Relaxed structures from a DFT study of CH2CC adsorbed on Ir(211)

They can include metastable forms and reference structures, such as a clean host or a free molecule. Learned potentials proposed many of the starting structures, and made any amorphous part.

A slab (C3H2Ir72), relaxed in rev-vdW-DF2 with the first 36 atoms held:
77
Lattice="10.5678 0 0 -2.1136 10.3543 0 0 0 25" pbc="T T F"
Ir 9.511 0.863 6
Ir 7.397 2.589 6
Ir 5.284 4.314 6
Ir 3.17 6.04 6
Ir 1.057 7.766 6
Ir -1.057 9.492 6
Ir 3.523 0 6.788
Ir 1.409 1.726 6.788
Ir -0.705 3.451 6.788
Ir 7.75 5.177 6.788
Ir 5.636 6.903 6.788
Ir 3.523 8.629 6.788
Ir 5.988 0.863 7.575
Ir 3.875 2.589 7.575
Ir 1.761 4.314 7.575
Ir -0.352 6.04 7.575
Ir 8.102 7.766 7.575
Ir 5.988 9.492 7.575
Ir 0 0 8.363
Ir 8.454 1.726 8.363
Ir 6.341 3.451 8.363
Ir 4.227 5.177 8.363
Ir 2.114 6.903 8.363
Ir 0 8.629 8.363
Ir 2.466 0.863 9.151
Ir 0.352 2.589 9.151
Ir 8.806 4.314 9.151
Ir 6.693 6.04 9.151
Ir 4.579 7.766 9.151
Ir 2.466 9.492 9.151
Ir 7.045 0 9.938
Ir 4.932 1.726 9.938
Ir 2.818 3.451 9.938
Ir 0.705 5.177 9.938
Ir -1.409 6.903 9.938
Ir 7.045 8.629 9.938
Ir 9.486 0.851 10.693
Ir 7.375 2.576 10.717
Ir 5.278 4.305 10.707
Ir 3.163 6.017 10.717
Ir 1.053 7.736 10.683
Ir -1.066 9.475 10.703
Ir 1.386 1.693 11.478
Ir 9.838 3.431 11.459
Ir 7.732 5.159 11.463
Ir 5.621 6.883 11.459
Ir 3.506 8.602 11.455
Ir 1.384 10.333 11.47
Ir 8.094 7.761 12.248
Ir 5.992 0.874 12.264
Ir 3.875 2.597 12.255
Ir 1.773 4.319 12.261
Ir -0.35 6.06 12.258
Ir 6.005 9.503 12.263
Ir 10.523 0.027 13.148
Ir 8.453 1.725 13.119
Ir 2.117 6.903 13.12
Ir 0.053 8.598 13.124
Ir 6.342 3.458 13.157
Ir 4.232 5.179 13.154
Ir 0.323 2.632 13.795
Ir 8.793 4.299 13.779
Ir 6.682 6.019 13.79
Ir 4.57 7.754 13.773
Ir 2.504 9.473 13.787
Ir 2.442 0.831 13.945
Ir 4.873 1.644 14.5
Ir 2.745 3.379 14.501
Ir 0.636 5.128 14.503
Ir 4.87 10.294 14.506
Ir 9.15 6.877 14.562
Ir 6.943 8.585 14.597
C -0.873 9.667 14.587
C -1.585 8.743 15.45
C 7.993 9.077 16.432
H 7.893 10.125 16.734
H 7.732 8.339 17.195

A slab (C3H2Ir72), relaxed in rev-vdW-DF2 with the first 36 atoms held:
77
Lattice="10.5678 0 0 -2.1136 10.3543 0 0 0 25" pbc="T T F"
Ir 9.511 0.863 6
Ir 7.397 2.589 6
Ir 5.284 4.314 6
Ir 3.17 6.04 6
Ir 1.057 7.766 6
Ir -1.057 9.492 6
Ir 3.523 0 6.788
Ir 1.409 1.726 6.788
Ir -0.705 3.451 6.788
Ir 7.75 5.177 6.788
Ir 5.636 6.903 6.788
Ir 3.523 8.629 6.788
Ir 5.988 0.863 7.575
Ir 3.875 2.589 7.575
Ir 1.761 4.314 7.575
Ir -0.352 6.04 7.575
Ir 8.102 7.766 7.575
Ir 5.988 9.492 7.575
Ir 0 0 8.363
Ir 8.454 1.726 8.363
Ir 6.341 3.451 8.363
Ir 4.227 5.177 8.363
Ir 2.114 6.903 8.363
Ir 0 8.629 8.363
Ir 2.466 0.863 9.151
Ir 0.352 2.589 9.151
Ir 8.806 4.314 9.151
Ir 6.693 6.04 9.151
Ir 4.579 7.766 9.151
Ir 2.466 9.492 9.151
Ir 7.045 0 9.938
Ir 4.932 1.726 9.938
Ir 2.818 3.451 9.938
Ir 0.705 5.177 9.938
Ir -1.409 6.903 9.938
Ir 7.045 8.629 9.938
Ir 9.492 0.848 10.707
Ir 7.38 2.574 10.714
Ir 5.264 4.289 10.716
Ir 3.16 6.02 10.71
Ir 1.041 7.748 10.72
Ir -1.079 9.47 10.718
Ir 1.379 1.682 11.466
Ir 9.842 3.431 11.451
Ir 7.726 5.154 11.462
Ir 5.622 6.872 11.463
Ir 3.509 8.604 11.451
Ir 1.378 10.313 11.465
Ir 8.098 7.752 12.242
Ir 5.99 9.49 12.248
Ir 5.997 0.874 12.252
Ir 3.883 2.594 12.256
Ir 1.766 4.322 12.253
Ir -0.344 6.045 12.255
Ir 8.465 1.715 13.123
Ir 6.356 3.458 13.136
Ir 4.228 5.181 13.14
Ir 2.101 6.902 13.107
Ir 0.074 8.666 13.219
Ir 0.031 0.047 13.262
Ir 2.522 0.924 13.798
Ir 0.342 2.61 13.783
Ir 8.792 4.284 13.773
Ir 6.666 6.026 13.791
Ir 4.534 7.724 13.769
Ir 2.518 9.489 13.789
Ir 4.922 1.672 14.502
Ir 2.771 3.423 14.503
Ir 0.654 5.086 14.497
Ir 4.889 10.275 14.499
Ir 9.107 6.747 14.595
Ir 6.937 8.584 14.557
C -1.858 9.307 14.9
C -0.631 8.657 15.161
C -0.313 7.727 16.193
H 0.723 7.397 16.29
H -0.896 7.757 17.119
